Relaxed structures from a DFT study of these cases:
- Ir (Fm-3m)
- pseudomorphic Ir on Cu(111)

They can include metastable forms and reference structures, such as a clean host or a free molecule. Learned potentials proposed many of the starting structures, and made any amorphous part.

Whole layers (Cu8Ir), relaxed in r2SCAN+rVV10 with the first 2 atoms held:
9
Lattice="2.5177 0 0 1.2589 2.1804 0 0 0 36.4" pbc="T T F"
Cu 1.259 0.727 2
Cu 2.518 1.454 4.056
Cu 0 0.001 6.106
Cu 1.259 0.729 8.164
Cu 2.518 1.456 10.22
Cu 2.519 0.003 12.279
Cu 1.26 0.731 14.335
Cu 2.519 1.458 16.388
Ir 2.519 0.004 18.589

Whole layers (Cu8Ir), relaxed in r2SCAN+rVV10 with the first 2 atoms held:
9
Lattice="2.5177 0 0 1.2589 2.1804 0 0 0 36.4" pbc="T T F"
Cu 1.259 0.727 2
Cu 2.518 1.454 4.056
Cu 2.517 0 6.106
Cu 1.258 0.727 8.163
Cu 2.516 1.454 10.219
Cu 2.516 0.001 12.278
Cu 1.256 0.728 14.336
Cu 2.515 1.456 16.391
Ir 1.255 0.729 18.598

Whole layers (Cu8Ir), relaxed in PBEsol with the first 2 atoms held:
9
Lattice="2.52 0 0 1.26 2.1824 0 0 0 36.4328" pbc="T T F"
Cu 1.26 0.728 2.002
Cu 2.52 1.455 4.059
Cu 1.26 2.181 6.112
Cu 1.26 0.726 8.174
Cu 2.519 1.452 10.233
Cu 1.259 2.179 12.296
Cu 1.259 0.723 14.355
Cu 2.518 1.449 16.411
Ir 1.258 2.175 18.606

Whole layers (Cu8Ir), relaxed in rev-vdW-DF2 with the first 2 atoms held:
9
Lattice="2.5511 0 0 1.2755 2.2093 0 0 0 36.8827" pbc="T T F"
Cu 1.276 0.736 2.027
Cu 2.551 1.473 4.109
Cu 1.275 2.208 6.189
Cu 1.275 0.734 8.276
Cu 2.55 1.47 10.361
Cu 1.275 2.206 12.45
Cu 1.275 0.732 14.536
Cu 2.55 1.468 16.614
Ir 1.274 2.204 18.828

Whole layers (Cu8Ir), relaxed in RPBE with the first 2 atoms held:
9
Lattice="2.5973 0 0 1.2986 2.2493 0 0 0 37.5502" pbc="T T F"
Cu 1.299 0.75 2.063
Cu 2.597 1.5 4.184
Cu 1.298 2.245 6.298
Cu 1.296 0.742 8.421
Cu 2.594 1.488 10.543
Cu 1.294 2.234 12.669
Cu 1.294 0.731 14.791
Cu 2.591 1.478 16.91
Ir 1.292 2.226 19.133

Whole layers (Cu8Ir2), relaxed in r2SCAN+rVV10 with the first 2 atoms held:
10
Lattice="2.5177 0 0 1.2589 2.1804 0 0 0 36.4" pbc="T T F"
Cu 1.259 0.727 2
Cu 2.518 1.454 4.056
Cu 3.768 2.174 6.108
Cu 1.242 0.714 8.166
Cu 2.493 1.435 10.223
Cu 3.744 2.157 12.282
Cu 1.219 0.699 14.339
Cu 2.473 1.422 16.387
Ir 3.728 2.147 18.616
Ir 1.21 0.693 20.881

Whole layers (Cu8Ir2), relaxed in r2SCAN+rVV10 with the first 2 atoms held:
10
Lattice="2.5177 0 0 1.2589 2.1804 0 0 0 36.4" pbc="T T F"
Cu 1.259 0.727 2
Cu 2.518 1.454 4.056
Cu 2.517 0 6.107
Cu 1.258 0.726 8.165
Cu 2.516 1.453 10.22
Cu 3.774 2.179 12.28
Cu 1.256 0.725 14.337
Cu 2.514 1.452 16.387
Ir 3.773 2.179 18.622
Ir 2.514 1.452 20.896

Whole layers (Cu8Ir2), relaxed in PBEsol with the first 2 atoms held:
10
Lattice="2.52 0 0 1.26 2.1824 0 0 0 36.4328" pbc="T T F"
Cu 1.26 0.728 2.002
Cu 2.52 1.455 4.059
Cu 0.001 0 6.111
Cu 1.262 0.728 8.171
Cu 2.523 1.456 10.228
Cu 0.004 0.001 12.289
Cu 1.265 0.729 14.348
Cu 2.526 1.456 16.399
Ir 0.007 0.002 18.626
Ir 1.267 0.729 20.884

Whole layers (Cu8Ir2), relaxed in rev-vdW-DF2 with the first 2 atoms held:
10
Lattice="2.5511 0 0 1.2755 2.2093 0 0 0 36.8827" pbc="T T F"
Cu 1.276 0.736 2.026
Cu 2.551 1.473 4.109
Cu 3.823 2.206 6.187
Cu 1.268 0.731 8.272
Cu 2.539 1.464 10.355
Cu 3.811 2.198 12.442
Cu 1.256 0.723 14.527
Cu 2.528 1.457 16.603
Ir 3.801 2.191 18.848
Ir 1.249 0.718 21.118

Whole layers (Cu8Ir2), relaxed in RPBE with the first 2 atoms held:
10
Lattice="2.5973 0 0 1.2986 2.2493 0 0 0 37.5502" pbc="T T F"
Cu 1.299 0.75 2.063
Cu 2.597 1.5 4.184
Cu 3.894 2.248 6.296
Cu 1.295 0.748 8.417
Cu 2.591 1.496 10.535
Cu 3.888 2.245 12.658
Cu 1.287 0.743 14.78
Cu 2.582 1.491 16.893
Ir 3.877 2.238 19.154
Ir 1.277 0.736 21.42

Whole layers (Cu8Ir3, net moment 0.3 μB), relaxed in r2SCAN+rVV10 with the first 2 atoms held:
11
Lattice="2.5177 0 0 1.2589 2.1804 0 0 0 36.4" pbc="T T F"
Cu 1.259 0.727 2
Cu 2.518 1.454 4.056
Cu 0.01 0.007 6.109
Cu 1.277 0.74 8.169
Cu 2.543 1.471 10.227
Cu 0.031 0.022 12.288
Cu 1.293 0.751 14.343
Cu 2.553 1.478 16.392
Ir 0.038 0.026 18.601
Ir 1.297 0.753 20.912
Ir 2.556 1.48 23.212

Whole layers (Cu8Ir3), relaxed in r2SCAN+rVV10 with the first 2 atoms held:
11
Lattice="2.5177 0 0 1.2589 2.1804 0 0 0 36.4" pbc="T T F"
Cu 1.259 0.727 2
Cu 2.518 1.454 4.056
Cu 3.775 2.18 6.108
Cu 1.256 0.725 8.168
Cu 2.513 1.451 10.225
Cu 3.769 2.176 12.286
Cu 1.249 0.721 14.344
Cu 2.508 1.446 16.397
Ir 3.767 2.172 18.607
Ir 1.249 0.718 20.922
Ir 3.766 2.171 23.234

Whole layers (Cu8Ir3), relaxed in PBEsol with the first 2 atoms held:
11
Lattice="2.52 0 0 1.26 2.1824 0 0 0 36.4328" pbc="T T F"
Cu 1.26 0.728 2.002
Cu 2.52 1.455 4.059
Cu 3.774 2.176 6.111
Cu 1.249 0.715 8.171
Cu 2.503 1.437 10.229
Cu 3.759 2.159 12.29
Cu 1.235 0.7 14.349
Cu 2.491 1.424 16.405
Ir 3.75 2.15 18.612
Ir 1.229 0.695 20.917
Ir 3.749 2.149 23.221

Whole layers (Cu8Ir3), relaxed in rev-vdW-DF2 with the first 2 atoms held:
11
Lattice="2.5511 0 0 1.2755 2.2093 0 0 0 36.8827" pbc="T T F"
Cu 1.276 0.736 2.026
Cu 2.551 1.473 4.109
Cu 3.825 2.208 6.187
Cu 1.273 0.734 8.271
Cu 2.547 1.47 10.354
Cu 3.822 2.205 12.441
Cu 1.27 0.731 14.525
Cu 2.544 1.467 16.604
Ir 3.819 2.202 18.828
Ir 1.267 0.728 21.145
Ir 3.817 2.201 23.458

Whole layers (Cu8Ir3), relaxed in RPBE with the first 2 atoms held:
11
Lattice="2.5973 0 0 1.2986 2.2493 0 0 0 37.5502" pbc="T T F"
Cu 1.299 0.75 2.063
Cu 2.597 1.5 4.184
Cu 0.002 0 6.298
Cu 1.303 0.75 8.422
Cu 2.603 1.5 10.543
Cu 0.008 0.001 12.669
Cu 1.308 0.751 14.794
Cu 2.608 1.501 16.911
Ir 0.012 0.001 19.154
Ir 1.311 0.751 21.465
Ir 0.012 0.001 23.773

Whole layers (Cu8Ir), relaxed in r2SCAN+rVV10 with the first 2 atoms held:
9
Lattice="2.5177 0 0 1.2589 2.1804 0 0 0 36.4" pbc="T T F"
Cu 1.259 0.727 2
Cu 2.518 1.454 4.056
Cu 1.259 2.18 6.107
Cu 1.259 0.726 8.165
Cu 2.518 1.452 10.222
Cu 1.259 2.178 12.281
Cu 1.259 0.724 14.321
Ir 2.518 1.45 16.549
Cu 1.259 2.176 18.769

Whole layers (Cu8Ir), relaxed in r2SCAN+rVV10 with the first 2 atoms held:
9
Lattice="2.5177 0 0 1.2589 2.1804 0 0 0 36.4" pbc="T T F"
Cu 1.259 0.727 2
Cu 2.518 1.454 4.056
Cu 0 0 6.105
Cu 1.259 0.727 8.161
Cu 2.517 1.454 10.217
Cu 2.517 0 12.275
Cu 1.258 0.727 14.316
Ir 2.517 1.454 16.555
Cu 1.258 0.727 18.794

Whole layers (Cu8Ir), relaxed in PBEsol with the first 2 atoms held:
9
Lattice="2.52 0 0 1.26 2.1824 0 0 0 36.4328" pbc="T T F"
Cu 1.26 0.728 2.002
Cu 2.52 1.455 4.059
Cu 2.52 0.001 6.112
Cu 1.26 0.73 8.172
Cu 2.52 1.459 10.231
Cu 2.52 0.005 12.292
Cu 1.26 0.734 14.336
Ir 2.52 1.464 16.56
Cu 2.52 0.009 18.77

Whole layers (Cu8Ir), relaxed in rev-vdW-DF2 with the first 2 atoms held:
9
Lattice="2.5511 0 0 1.2755 2.2093 0 0 0 36.8827" pbc="T T F"
Cu 1.276 0.736 2.027
Cu 2.551 1.473 4.109
Cu 0 0 6.187
Cu 1.276 0.736 8.272
Cu 2.551 1.472 10.357
Cu 1.275 2.209 12.444
Cu 1.276 0.736 14.51
Ir 2.551 1.473 16.752
Cu 1.276 2.209 18.988

Whole layers (Cu8Ir), relaxed in RPBE with the first 2 atoms held:
9
Lattice="2.5973 0 0 1.2986 2.2493 0 0 0 37.5502" pbc="T T F"
Cu 1.299 0.75 2.063
Cu 2.597 1.5 4.184
Cu 0 0 6.299
Cu 1.299 0.75 8.422
Cu 2.597 1.5 10.545
Cu 2.597 0.001 12.671
Cu 1.299 0.751 14.775
Ir 2.597 1.501 17.031
Cu 2.597 0.001 19.274
